Relaxed surfaces of Lu5TiZr2N8 (C2/m)

Miller indices refer to the conventional cell with roughly a = 11.3 Å, b = 6.5 Å, c = 6.5 Å, beta = 125.2°. A slab's termination, or an adsorbate's site, needn't be the most stable one. Unless it was free, the lattice is the bulk crystal's, which may come from another functional.

A (100) slab (15 Lu, 24 N, 3 Ti and 6 Zr atoms), relaxed in r2SCAN with the first 16 atoms held:
48
Lattice="6.5346 0 0 0 6.5465 0 0 0 26.898" pbc="T T F"
N 1.587 1.663 12.247
N 4.948 1.663 12.247
Ti 0 3.253 12.281
Lu 3.267 3.253 12.281
N 1.587 4.842 12.316
N 4.948 4.842 12.316
Lu 0 6.526 12.281
Lu 3.267 6.526 12.281
N 0 3.283 14.538
Lu 1.634 1.606 14.595
Lu 4.901 1.606 14.595
N 3.267 3.291 14.595
Zr 1.634 4.879 14.595
Zr 4.901 4.879 14.595
N 0 6.467 14.594
N 3.267 6.475 14.651
Lu 3.267 3.275 7.644
Lu 0 6.542 7.643
N 1.692 1.576 7.728
N 4.843 1.576 7.728
Lu 0 3.272 7.702
N 1.707 4.981 7.681
N 4.828 4.981 7.681
Ti 3.267 6.526 7.915
N 0 0.039 9.928
N 3.267 0.017 9.904
N 3.267 3.217 9.928
Zr 1.618 1.64 9.975
Zr 4.916 1.64 9.975
N 0 3.229 9.965
Lu 1.62 4.885 9.99
Lu 4.914 4.885 9.99
Lu 0 3.26 16.874
Lu 3.267 3.25 16.888
N 1.68 4.912 16.924
N 4.854 4.912 16.924
Lu 0 6.492 16.887
Ti 3.267 6.454 16.879
N 1.67 1.556 16.971
N 4.864 1.556 16.971
Zr 1.646 1.572 19.08
Zr 4.888 1.572 19.08
N 0 0.009 19.231
N 3.267 0.001 19.167
N 3.267 3.149 19.232
N 0 3.153 19.211
Lu 1.644 4.869 19.183
Lu 4.891 4.869 19.183

A (11-1) slab (15 Lu, 24 N, 3 Ti and 6 Zr atoms), relaxed in r2SCAN with the first 16 atoms held:
48
Lattice="6.5316 0 0 0.0026 6.5521 0 0 0 26.8968" pbc="T T F"
N 1.659 4.939 12.245
Lu 0 0 12.311
Zr 3.266 0 12.311
N 1.658 1.614 12.345
Lu 0.001 3.276 12.311
Lu 3.267 3.276 12.311
N 4.876 4.938 12.277
N 4.875 1.613 12.377
N 3.284 0.052 14.595
N 6.507 0.063 14.623
Zr 1.631 1.63 14.623
Ti 4.897 1.63 14.623
N 3.287 3.197 14.623
Lu 1.633 4.906 14.623
Lu 4.899 4.906 14.623
N 6.511 3.207 14.652
Lu 0.01 0.014 7.715
Lu 3.257 0.005 7.741
N 1.601 1.696 7.686
N 4.943 1.694 7.703
Lu 3.267 3.295 7.713
N 4.94 4.9 7.735
Zr 0.023 3.304 7.846
N 1.609 4.9 7.777
Lu 1.644 1.634 10.022
Lu 4.89 1.635 10.026
N 0.021 3.336 9.951
N 3.246 3.357 9.964
Ti 1.661 4.942 10.019
Zr 4.886 4.934 10.015
N 0.028 6.495 9.964
N 3.248 6.505 9.981
Lu 3.267 0.012 16.907
Lu 6.524 0.003 16.919
N 4.917 1.643 16.94
Lu 3.268 3.241 16.918
Zr 6.525 3.227 16.917
N 1.607 1.642 16.963
N 1.614 4.88 17.017
N 4.916 4.878 17.014
Ti 1.624 4.879 19.006
Zr 4.89 4.899 19.145
Lu 1.631 1.61 19.249
Lu 4.897 1.621 19.22
N 0.029 3.342 19.2
N 3.231 3.349 19.244
N 0.022 6.435 19.244
N 3.242 6.439 19.235
